Relaxed structures from a DFT study of W on Se's site in free-standing monolayer WSe2 (2H) under 2% biaxial compression

They can include metastable forms and reference structures, such as a clean host or a free molecule. Learned potentials proposed many of the starting structures, and made any amorphous part.

A slab (Se71W37, net moment 2 μB), relaxed in HSE06:
108
Lattice="19.3288 0 0 -9.6644 16.7392 0 0 0 19" pbc="T T F"
Se -0.007 1.862 7.674
Se 3.269 1.844 7.778
Se 16.084 1.863 7.814
Se -1.626 4.667 7.812
Se 1.603 4.685 7.799
Se -8.018 15.775 7.78
Se -4.792 15.786 7.834
Se 8.022 15.801 7.804
Se 6.457 1.867 7.869
Se 9.665 1.864 7.892
Se 12.875 1.863 7.877
Se 4.827 4.66 7.88
Se 8.046 4.659 7.902
Se 11.261 4.657 7.896
Se 14.478 4.66 7.864
Se -3.23 7.447 7.875
Se 3.225 7.434 7.908
Se 6.436 7.446 7.918
Se 9.651 7.447 7.913
Se 12.873 7.447 7.895
Se 0 7.463 7.865
Se -4.836 10.226 7.89
Se -1.607 10.232 7.888
Se 1.621 10.23 7.904
Se 4.836 10.228 7.925
Se 8.044 10.232 7.918
Se 11.263 10.231 7.902
Se -6.442 13.003 7.868
Se -3.207 13.006 7.876
Se 0.011 13.014 7.895
Se 3.227 13.012 7.906
Se 6.45 13.021 7.91
Se 9.652 13.018 7.882
Se -1.592 15.804 7.877
Se 1.611 15.805 7.89
Se 4.814 15.798 7.87
W 0.025 0.056 9.407
W 1.574 2.744 9.4
W 16.105 0.021 9.514
W -1.558 2.759 9.454
W 4.817 2.783 9.533
W 14.505 2.798 9.538
W -0.02 5.574 9.509
W 16.105 5.568 9.537
W -4.828 13.945 9.544
W -8.054 13.963 9.533
W -6.43 16.73 9.475
W -3.216 16.737 9.545
W 9.667 0.001 9.573
W 12.889 0.005 9.566
W 8.048 2.789 9.576
W 11.276 2.792 9.576
W 3.19 5.543 9.56
W 6.429 5.576 9.589
W 9.657 5.582 9.591
W 12.882 5.582 9.572
W -1.614 8.365 9.563
W 1.604 8.36 9.579
W 4.823 8.362 9.606
W 8.047 8.373 9.605
W 11.269 8.375 9.591
W 14.496 8.367 9.574
W -6.445 11.164 9.574
W -3.221 11.156 9.571
W 0.001 11.155 9.582
W 3.222 11.159 9.6
W 6.445 11.171 9.607
W 9.661 11.172 9.589
W -1.608 13.947 9.568
W 1.615 13.951 9.584
W 4.837 13.96 9.582
W 8.071 13.995 9.563
Se 3.139 1.826 11.169
Se 6.414 1.852 11.236
Se 12.912 1.869 11.246
Se 16.183 1.875 11.19
Se 1.509 4.534 11.2
Se -1.584 4.576 11.187
Se 4.8 4.619 11.247
Se 14.51 4.643 11.237
Se -3.215 7.413 11.243
Se -0.014 7.405 11.237
Se -6.45 13.046 11.236
Se -3.228 13.023 11.247
Se 9.676 13.061 11.248
Se -4.846 15.817 11.205
Se -1.618 15.812 11.248
Se 4.856 15.839 11.24
Se -8.064 15.892 11.171
Se 8.107 15.954 11.206
W 0.152 1.785 11.326
Se 9.663 1.86 11.26
Se 8.042 4.641 11.271
Se 11.279 4.649 11.265
Se 3.193 7.396 11.265
Se 6.433 7.429 11.287
Se 9.664 7.44 11.282
Se 12.89 7.437 11.264
Se -4.832 10.23 11.258
Se -1.616 10.218 11.258
Se 1.603 10.217 11.273
Se 4.829 10.231 11.289
Se 8.058 10.243 11.287
Se 11.278 10.243 11.27
Se -0.003 13.02 11.263
Se 3.228 13.031 11.275
Se 6.468 13.065 11.267
Se 1.617 15.818 11.26

A slab (Se71W37, net moment 2 μB), relaxed in HSE06:
108
Lattice="19.3288 0 0 -9.6644 16.7392 0 0 0 19" pbc="T T F"
Se 0 1.859 7.674
Se 3.246 1.841 7.799
Se 16.085 1.842 7.802
Se -1.622 4.705 7.781
Se 1.621 4.706 7.779
Se 0 7.494 7.836
Se -8.046 15.793 7.812
Se 8.047 15.794 7.813
Se 6.438 1.872 7.907
Se 9.665 1.87 7.922
Se 12.891 1.872 7.907
Se 4.838 4.647 7.881
Se 8.056 4.647 7.917
Se 11.273 4.647 7.917
Se 14.49 4.647 7.881
Se 6.447 7.435 7.902
Se 9.664 7.432 7.912
Se 12.882 7.435 7.902
Se -3.235 7.456 7.869
Se 3.235 7.456 7.869
Se -4.836 10.234 7.891
Se 4.837 10.234 7.892
Se 8.053 10.22 7.896
Se 11.276 10.22 7.895
Se -1.615 10.255 7.877
Se 1.616 10.255 7.877
Se -6.441 13.014 7.875
Se -3.217 13.027 7.888
Se 0.001 13.038 7.894
Se 3.218 13.028 7.889
Se 6.441 13.015 7.876
Se 9.664 13.004 7.864
Se -4.813 15.804 7.865
Se -1.606 15.824 7.903
Se 1.607 15.824 7.903
Se 4.814 15.805 7.867
W -1.55 2.789 9.406
W 1.552 2.789 9.402
W 0.001 0.067 9.454
W -3.209 5.579 9.534
W -0.001 5.603 9.477
W 3.208 5.578 9.534
W -1.612 8.382 9.545
W 1.612 8.382 9.546
W 8.065 13.959 9.538
W 11.264 13.958 9.537
W -6.459 16.731 9.51
W 6.46 16.732 9.512
W 6.431 0.005 9.578
W 9.665 0.007 9.598
W 12.898 0.005 9.579
W 4.783 2.787 9.56
W 8.043 2.792 9.604
W 11.286 2.792 9.604
W 14.546 2.787 9.561
W 6.433 5.576 9.588
W 9.664 5.578 9.604
W 12.896 5.576 9.588
W -4.829 8.372 9.575
W 4.829 8.372 9.576
W 8.052 8.368 9.591
W 11.277 8.368 9.591
W -6.446 11.166 9.575
W -3.223 11.168 9.572
W 0 11.17 9.568
W 3.224 11.168 9.573
W 6.446 11.166 9.576
W 9.665 11.161 9.572
W -4.838 13.955 9.563
W -1.614 13.959 9.581
W 1.614 13.959 9.582
W 4.839 13.956 9.564
Se 3.07 1.836 11.202
Se 16.258 1.838 11.204
Se -1.544 4.605 11.171
Se 1.542 4.604 11.17
Se 4.79 4.643 11.247
Se 14.538 4.644 11.247
Se -3.202 7.426 11.237
Se 0 7.431 11.207
Se 3.201 7.426 11.237
Se -1.61 10.229 11.248
Se 1.61 10.229 11.249
Se -6.463 13.044 11.244
Se 6.464 13.044 11.245
Se 9.665 13.04 11.237
Se -4.869 15.821 11.237
Se 4.87 15.821 11.238
Se -8.104 15.873 11.188
Se 8.106 15.874 11.189
Se 6.391 1.864 11.264
Se 9.665 1.863 11.287
Se 12.937 1.864 11.264
W 0.008 2.038 11.326
Se 8.04 4.652 11.285
Se 11.289 4.652 11.285
Se 6.43 7.44 11.27
Se 9.665 7.445 11.281
Se 12.899 7.44 11.27
Se -4.832 10.236 11.259
Se 4.832 10.236 11.26
Se 8.054 10.24 11.265
Se 11.275 10.24 11.265
Se -3.233 13.028 11.258
Se 0 13.024 11.262
Se 3.233 13.028 11.259
Se -1.624 15.816 11.272
Se 1.624 15.816 11.272

A slab (Se71W37, charge -1, net moment 3 μB), relaxed in HSE06:
108
Lattice="19.3288 0 0 -9.6644 16.7392 0 0 0 19" pbc="T T F"
Se 3.251 1.849 7.746
Se 16.082 1.85 7.747
Se 0.002 1.859 7.683
Se -1.614 4.677 7.747
Se 1.618 4.678 7.746
Se -8.03 15.789 7.746
Se 8.033 15.79 7.746
Se 6.453 1.861 7.818
Se 9.666 1.86 7.834
Se 12.88 1.861 7.818
Se 8.058 4.649 7.835
Se 11.274 4.649 7.836
Se 4.84 4.652 7.81
Se 14.493 4.652 7.811
Se -3.225 7.445 7.818
Se 3.228 7.445 7.818
Se 6.446 7.441 7.835
Se 9.666 7.439 7.842
Se 12.886 7.441 7.836
Se 0.002 7.462 7.797
Se -4.831 10.228 7.834
Se -1.61 10.235 7.826
Se 1.614 10.235 7.826
Se 4.835 10.228 7.834
Se 8.055 10.226 7.835
Se 11.278 10.226 7.835
Se -6.438 13.011 7.818
Se -3.215 13.014 7.826
Se 0.002 13.019 7.83
Se 3.219 13.014 7.826
Se 6.442 13.011 7.818
Se 9.666 13.012 7.81
Se -4.81 15.797 7.798
Se -1.603 15.807 7.826
Se 1.606 15.807 7.826
Se 4.814 15.797 7.797
W 0.002 0.025 9.393
W 3.224 -0.001 9.449
W 16.108 -0.001 9.449
W -1.586 2.776 9.393
W 1.59 2.776 9.393
W 0.002 5.58 9.449
W 6.444 -0.002 9.5
W 12.889 -0.002 9.5
W 4.821 2.785 9.481
W 8.052 2.787 9.517
W 11.281 2.787 9.517
W 14.511 2.785 9.481
W -3.21 5.57 9.481
W 3.213 5.569 9.481
W 6.441 5.576 9.513
W 9.666 5.577 9.524
W 12.892 5.576 9.513
W -4.826 8.366 9.517
W -1.608 8.368 9.5
W 1.611 8.368 9.5
W 4.83 8.366 9.516
W 8.054 8.37 9.524
W 11.278 8.37 9.524
W -6.441 11.163 9.517
W -3.219 11.159 9.516
W 0.002 11.158 9.513
W 3.222 11.159 9.515
W 6.445 11.163 9.516
W 9.666 11.163 9.513
W -4.83 13.95 9.5
W -1.609 13.949 9.514
W 1.613 13.949 9.513
W 4.834 13.95 9.5
W -8.055 13.962 9.481
W 8.059 13.962 9.481
W 0.002 16.737 9.516
Se 3.137 1.851 11.134
Se 16.195 1.851 11.134
Se -1.559 4.578 11.135
Se 1.563 4.578 11.134
Se -8.088 15.887 11.134
Se 8.092 15.887 11.134
Se 6.416 1.859 11.185
Se 9.666 1.858 11.201
Se 12.917 1.859 11.185
Se 4.81 4.635 11.177
Se 8.047 4.645 11.203
Se 11.285 4.645 11.203
Se 14.522 4.635 11.177
Se -3.205 7.414 11.185
Se 0.002 7.413 11.168
Se 3.208 7.414 11.185
Se 6.437 7.434 11.203
Se 9.666 7.439 11.208
Se 12.895 7.434 11.203
Se -4.829 10.229 11.201
Se -1.608 10.22 11.196
Se 1.612 10.22 11.196
Se 4.833 10.229 11.201
Se 8.056 10.238 11.203
Se 11.276 10.238 11.203
Se -6.455 13.044 11.185
Se -3.226 13.024 11.196
Se 0.002 13.018 11.198
Se 3.23 13.024 11.195
Se 6.459 13.044 11.185
Se 9.666 13.046 11.176
Se -4.853 15.821 11.168
Se -1.617 15.812 11.196
Se 1.621 15.812 11.196
Se 4.856 15.821 11.168
W 0.003 1.859 11.317

A slab (Se71W37, charge +2), relaxed in rev-vdW-DF2:
108
Lattice="19.4298 0 0 -9.7149 16.8267 0 0 0 19" pbc="T T F"
Se 0 1.88 7.647
Se 3.315 1.811 7.756
Se 16.114 1.811 7.755
Se -1.619 4.752 7.777
Se 1.619 4.752 7.778
Se 6.497 1.867 7.879
Se 9.715 1.869 7.898
Se 12.932 1.867 7.879
Se 4.869 4.688 7.869
Se 8.103 4.684 7.901
Se 11.327 4.684 7.901
Se 14.561 4.688 7.869
Se -3.253 7.49 7.91
Se 0 7.518 7.895
Se 3.253 7.49 7.91
Se 6.483 7.494 7.919
Se 9.715 7.494 7.925
Se 12.946 7.494 7.918
Se -4.868 10.289 7.934
Se -1.625 10.285 7.926
Se 1.625 10.285 7.927
Se 4.868 10.289 7.934
Se 8.101 10.294 7.938
Se 11.329 10.294 7.938
Se -6.489 13.09 7.925
Se -3.238 13.072 7.921
Se 0 13.075 7.921
Se 3.238 13.072 7.921
Se 6.489 13.09 7.925
Se 9.715 13.092 7.928
Se -8.12 15.901 7.889
Se -4.832 15.858 7.877
Se -1.61 15.878 7.899
Se 1.61 15.878 7.899
Se 4.832 15.858 7.877
Se 8.12 15.901 7.889
W 1.639 2.806 9.369
W 17.79 2.806 9.369
W 4.836 2.803 9.55
W 14.594 2.803 9.55
W 0 5.601 9.547
W -6.474 16.822 9.542
W 6.474 16.822 9.542
W 6.476 -0.001 9.59
W 9.715 0 9.607
W 12.953 -0.001 9.59
W 0 0.186 9.581
W 8.094 2.808 9.602
W 11.335 2.808 9.602
W 3.224 5.576 9.57
W 6.475 5.608 9.606
W 9.715 5.615 9.619
W 12.955 5.608 9.606
W 16.206 5.576 9.57
W -1.621 8.4 9.621
W 1.621 8.4 9.621
W 4.861 8.41 9.633
W 8.096 8.418 9.638
W 11.333 8.418 9.639
W 14.569 8.41 9.633
W -6.483 11.229 9.644
W -3.242 11.212 9.638
W 0 11.208 9.634
W 3.242 11.212 9.638
W 6.483 11.229 9.644
W 9.715 11.233 9.647
W -4.861 14.023 9.619
W -1.62 14.019 9.622
W 1.62 14.019 9.622
W 4.86 14.023 9.619
W -8.109 14.052 9.623
W 8.109 14.052 9.623
Se 3.163 1.861 11.219
Se 16.266 1.862 11.219
W -0.001 2.351 11.182
Se 6.445 1.876 11.285
Se 9.715 1.873 11.31
Se 12.985 1.876 11.285
Se -1.566 4.595 11.29
Se 1.566 4.596 11.289
Se 4.844 4.649 11.283
Se 14.586 4.649 11.283
Se 8.091 4.669 11.317
Se 11.339 4.669 11.317
Se -3.231 7.432 11.314
Se 0 7.446 11.309
Se 3.232 7.432 11.314
Se 6.474 7.464 11.335
Se 9.715 7.474 11.341
Se 12.955 7.464 11.335
Se -4.861 10.28 11.346
Se -1.62 10.267 11.339
Se 1.62 10.267 11.339
Se 4.861 10.28 11.346
Se -6.487 13.119 11.337
Se -3.242 13.093 11.334
Se 0 13.088 11.333
Se 3.242 13.093 11.334
Se 6.487 13.119 11.337
Se 9.715 13.124 11.344
Se -4.869 15.914 11.292
Se -1.625 15.902 11.315
Se 1.625 15.902 11.315
Se 4.869 15.913 11.292
Se -8.115 15.992 11.285
Se 8.115 15.992 11.285
Se 8.097 10.289 11.353
Se 11.333 10.289 11.353

A slab (Se71W37, charge +1, net moment 1 μB), relaxed in rev-vdW-DF2:
108
Lattice="19.4298 0 0 -9.7149 16.8267 0 0 0 19" pbc="T T F"
Se 0 1.877 7.656
Se 3.294 1.825 7.783
Se 16.136 1.825 7.782
Se -1.627 4.745 7.77
Se 1.626 4.744 7.771
Se 6.487 1.87 7.901
Se 9.715 1.872 7.92
Se 12.943 1.87 7.901
Se 4.866 4.679 7.883
Se 8.1 4.676 7.921
Se 11.33 4.676 7.92
Se 14.563 4.679 7.882
Se -3.255 7.487 7.9
Se 0 7.532 7.863
Se 3.255 7.487 7.9
Se 6.482 7.483 7.923
Se 9.715 7.482 7.932
Se 12.947 7.483 7.922
Se -4.867 10.287 7.925
Se -1.627 10.296 7.911
Se 1.627 10.296 7.911
Se 4.867 10.287 7.926
Se 8.098 10.283 7.931
Se 11.331 10.283 7.931
Se -6.486 13.088 7.913
Se -3.239 13.082 7.916
Se 0 13.089 7.919
Se 3.239 13.082 7.917
Se 6.486 13.088 7.914
Se 9.715 13.081 7.911
Se -8.118 15.894 7.866
Se -4.841 15.87 7.885
Se -1.613 15.889 7.912
Se 1.613 15.889 7.912
Se 4.842 15.87 7.886
Se 8.119 15.895 7.867
W -1.588 2.812 9.384
W 1.588 2.811 9.385
W -0.001 5.621 9.516
W -6.494 16.818 9.547
W 6.494 16.819 9.548
W 6.469 0 9.604
W 9.715 0.001 9.623
W 12.961 0 9.604
W 0.001 0.147 9.551
W 4.823 2.801 9.57
W 8.089 2.805 9.624
W 11.341 2.805 9.623
W 14.607 2.801 9.569
W -3.217 5.58 9.567
W 3.217 5.58 9.568
W 6.468 5.605 9.618
W 9.715 5.609 9.633
W 12.961 5.605 9.618
W -1.62 8.409 9.599
W 1.62 8.409 9.599
W 4.858 8.41 9.626
W 8.095 8.413 9.638
W 11.335 8.413 9.638
W 14.572 8.41 9.626
W -6.483 11.226 9.633
W -3.242 11.217 9.627
W 0 11.215 9.621
W 3.242 11.217 9.627
W 6.483 11.227 9.633
W 9.715 11.224 9.635
W -4.864 14.023 9.614
W -1.622 14.023 9.623
W 1.622 14.023 9.623
W 4.864 14.024 9.614
W 8.112 14.045 9.606
W 11.318 14.044 9.606
Se 3.12 1.857 11.226
Se 16.31 1.859 11.226
Se 6.432 1.873 11.303
Se 9.715 1.87 11.329
Se 12.998 1.873 11.303
W -0.002 2.329 11.286
Se -1.538 4.604 11.27
Se 1.537 4.603 11.269
Se 4.825 4.653 11.293
Se 8.085 4.67 11.332
Se 11.345 4.67 11.332
Se 14.604 4.653 11.292
Se -3.222 7.44 11.302
Se 3.222 7.44 11.302
Se 0 7.456 11.282
Se 6.468 7.468 11.336
Se 9.715 7.476 11.344
Se 12.962 7.468 11.335
Se -4.859 10.282 11.335
Se -1.619 10.27 11.322
Se 1.619 10.27 11.322
Se 4.859 10.282 11.335
Se 8.096 10.289 11.343
Se 11.334 10.289 11.343
Se -6.494 13.117 11.324
Se -3.246 13.093 11.329
Se 0 13.087 11.328
Se 3.247 13.093 11.329
Se 6.494 13.117 11.325
Se 9.715 13.115 11.326
Se -4.887 15.909 11.294
Se -1.63 15.898 11.324
Se 1.63 15.899 11.324
Se 4.888 15.91 11.294
Se -8.142 15.978 11.275
Se 8.142 15.979 11.275

A slab (Se71W37, net moment 2 μB), relaxed in rev-vdW-DF2:
108
Lattice="19.4298 0 0 -9.7149 16.8267 0 0 0 19" pbc="T T F"
Se 0 1.87 7.669
Se 3.285 1.851 7.793
Se 16.176 1.872 7.828
Se -1.631 4.687 7.827
Se 1.613 4.715 7.8
Se -8.06 15.86 7.795
Se -4.815 15.868 7.846
Se 8.061 15.879 7.804
Se 6.493 1.875 7.883
Se 9.718 1.874 7.905
Se 12.947 1.874 7.89
Se 4.858 4.679 7.883
Se 8.095 4.679 7.912
Se 11.327 4.678 7.911
Se 14.56 4.681 7.88
Se -3.245 7.483 7.887
Se -0.001 7.507 7.864
Se 3.244 7.477 7.904
Se 6.475 7.482 7.92
Se 9.709 7.481 7.922
Se 12.946 7.482 7.91
Se -4.859 10.278 7.904
Se -1.618 10.287 7.897
Se 1.627 10.286 7.904
Se 4.862 10.281 7.92
Se 8.092 10.282 7.919
Se 11.329 10.281 7.911
Se -6.472 13.07 7.881
Se -3.226 13.076 7.89
Se 0.008 13.084 7.901
Se 3.241 13.081 7.905
Se 6.481 13.084 7.905
Se 9.71 13.083 7.883
Se -1.602 15.888 7.89
Se 1.618 15.89 7.898
Se 4.835 15.881 7.867
W 0.014 0.06 9.438
W 1.575 2.766 9.432
W 16.183 0.008 9.539
W -1.543 2.762 9.493
W -0.013 5.616 9.536
W -6.458 16.814 9.514
W 9.718 0.001 9.606
W 12.959 0.002 9.594
W 4.842 2.795 9.563
W 8.092 2.802 9.609
W 11.34 2.804 9.611
W 14.588 2.808 9.573
W 3.21 5.579 9.577
W 6.466 5.604 9.613
W 9.711 5.609 9.623
W 12.955 5.608 9.608
W 16.196 5.596 9.571
W -4.855 8.409 9.609
W -1.619 8.409 9.592
W 1.613 8.406 9.598
W 4.851 8.407 9.624
W 8.092 8.415 9.629
W 11.332 8.416 9.622
W -6.476 11.221 9.608
W -3.237 11.215 9.604
W 0.002 11.214 9.607
W 3.24 11.217 9.618
W 6.479 11.227 9.625
W 9.714 11.229 9.613
W -8.095 14.037 9.563
W -4.853 14.02 9.58
W -1.616 14.021 9.6
W 1.624 14.023 9.608
W 4.862 14.032 9.6
W 8.109 14.06 9.578
W -3.235 16.824 9.58
Se 3.146 1.839 11.225
Se 16.282 1.871 11.244
Se -1.576 4.599 11.241
Se 1.53 4.577 11.242
Se -8.116 15.982 11.226
Se 8.138 16.014 11.245
W 0.146 1.8 11.323
Se 6.446 1.864 11.291
Se 9.716 1.868 11.314
Se 12.985 1.873 11.299
Se 4.823 4.648 11.29
Se 8.084 4.667 11.321
Se 11.341 4.671 11.32
Se 14.595 4.662 11.293
Se 3.214 7.439 11.304
Se -3.225 7.451 11.298
Se -0.007 7.452 11.287
Se 6.466 7.469 11.328
Se 9.714 7.479 11.331
Se 12.96 7.475 11.319
Se -4.855 10.283 11.313
Se -1.62 10.273 11.308
Se 1.617 10.271 11.315
Se 4.856 10.284 11.327
Se 8.099 10.296 11.328
Se 11.335 10.296 11.32
Se -6.486 13.115 11.29
Se -3.243 13.091 11.302
Se 0.001 13.087 11.311
Se 3.248 13.096 11.316
Se 6.499 13.128 11.305
Se 9.722 13.128 11.291
Se -4.869 15.898 11.267
Se -1.625 15.894 11.302
Se 1.628 15.898 11.309
Se 4.879 15.912 11.289

A slab (Se71W37, charge -1, net moment 1 μB), relaxed in rev-vdW-DF2:
108
Lattice="19.4298 0 0 -9.7149 16.8267 0 0 0 19" pbc="T T F"
Se -1.633 4.841 7.654
Se -7.957 15.796 7.653
Se -0.088 1.819 7.818
Se 16.147 1.847 7.842
Se 14.543 4.683 7.842
Se -3.25 7.535 7.826
Se 0.018 7.526 7.847
Se -4.842 10.292 7.838
Se -6.433 13.048 7.826
Se 9.708 13.058 7.842
Se -4.807 15.883 7.847
Se 8.055 15.866 7.843
Se 3.18 1.854 7.875
Se 6.451 1.87 7.898
Se 9.701 1.872 7.913
Se 12.948 1.881 7.909
Se 1.576 4.631 7.875
Se 4.811 4.647 7.918
Se 8.058 4.66 7.912
Se 11.303 4.665 7.888
Se 3.226 7.456 7.898
Se 6.446 7.453 7.912
Se 9.683 7.46 7.887
Se 12.933 7.481 7.852
Se -1.592 10.316 7.854
Se 1.643 10.304 7.892
Se 4.853 10.27 7.913
Se 8.072 10.261 7.888
Se 11.326 10.265 7.852
Se -3.196 13.093 7.854
Se 0.038 13.109 7.895
Se 3.268 13.103 7.924
Se 6.484 13.078 7.909
Se -1.589 15.902 7.892
Se 1.648 15.91 7.924
Se 4.874 15.902 7.918
W -1.729 3.057 9.415
W -9.549 16.605 9.415
W -0.065 5.639 9.519
W -3.241 5.66 9.514
W -4.866 8.434 9.546
W -1.621 8.444 9.545
W -6.463 11.2 9.546
W -8.052 13.995 9.513
W -4.832 14.005 9.545
W -6.483 16.755 9.519
W 9.725 0.006 9.618
W 12.985 0.017 9.63
W 16.2 0.006 9.624
W 1.484 2.727 9.577
W 4.802 2.761 9.599
W 8.069 2.794 9.617
W 11.324 2.811 9.61
W 14.589 2.836 9.574
W 3.173 5.583 9.6
W 6.438 5.587 9.619
W 9.692 5.6 9.602
W 12.938 5.62 9.564
W 1.619 8.428 9.588
W 4.835 8.395 9.617
W 8.077 8.398 9.602
W 11.321 8.406 9.568
W -3.226 11.225 9.557
W 0.014 11.233 9.589
W 3.249 11.223 9.618
W 6.478 11.206 9.61
W 9.717 11.199 9.564
W -1.599 14.027 9.589
W 1.642 14.035 9.621
W 4.889 14.042 9.63
W 8.132 14.021 9.573
W -3.226 16.82 9.588
W -0.561 1.545 10.948
Se -3.246 7.505 11.244
Se -6.458 13.067 11.244
Se 3.108 1.792 11.262
Se 6.431 1.849 11.31
Se 9.705 1.876 11.32
Se 12.982 1.911 11.309
Se 16.25 1.923 11.314
Se 1.487 4.6 11.262
Se 4.788 4.634 11.305
Se 8.071 4.666 11.318
Se 11.335 4.69 11.298
Se 14.583 4.726 11.253
Se -1.646 4.754 11.262
Se 3.198 7.449 11.31
Se -0.023 7.485 11.255
Se 6.457 7.461 11.318
Se 9.712 7.477 11.295
Se 12.955 7.491 11.264
Se -4.851 10.287 11.26
Se -1.621 10.29 11.273
Se 1.615 10.286 11.307
Se 4.858 10.272 11.32
Se 8.111 10.276 11.298
Se 11.345 10.278 11.264
Se -3.233 13.082 11.273
Se 0.007 13.092 11.306
Se 3.262 13.094 11.326
Se 6.527 13.092 11.309
Se 9.766 13.071 11.253
Se -8.039 15.828 11.262
Se -4.863 15.869 11.255
Se -1.619 15.887 11.307
Se 1.637 15.909 11.326
Se 4.885 15.908 11.347
Se 8.171 15.918 11.313
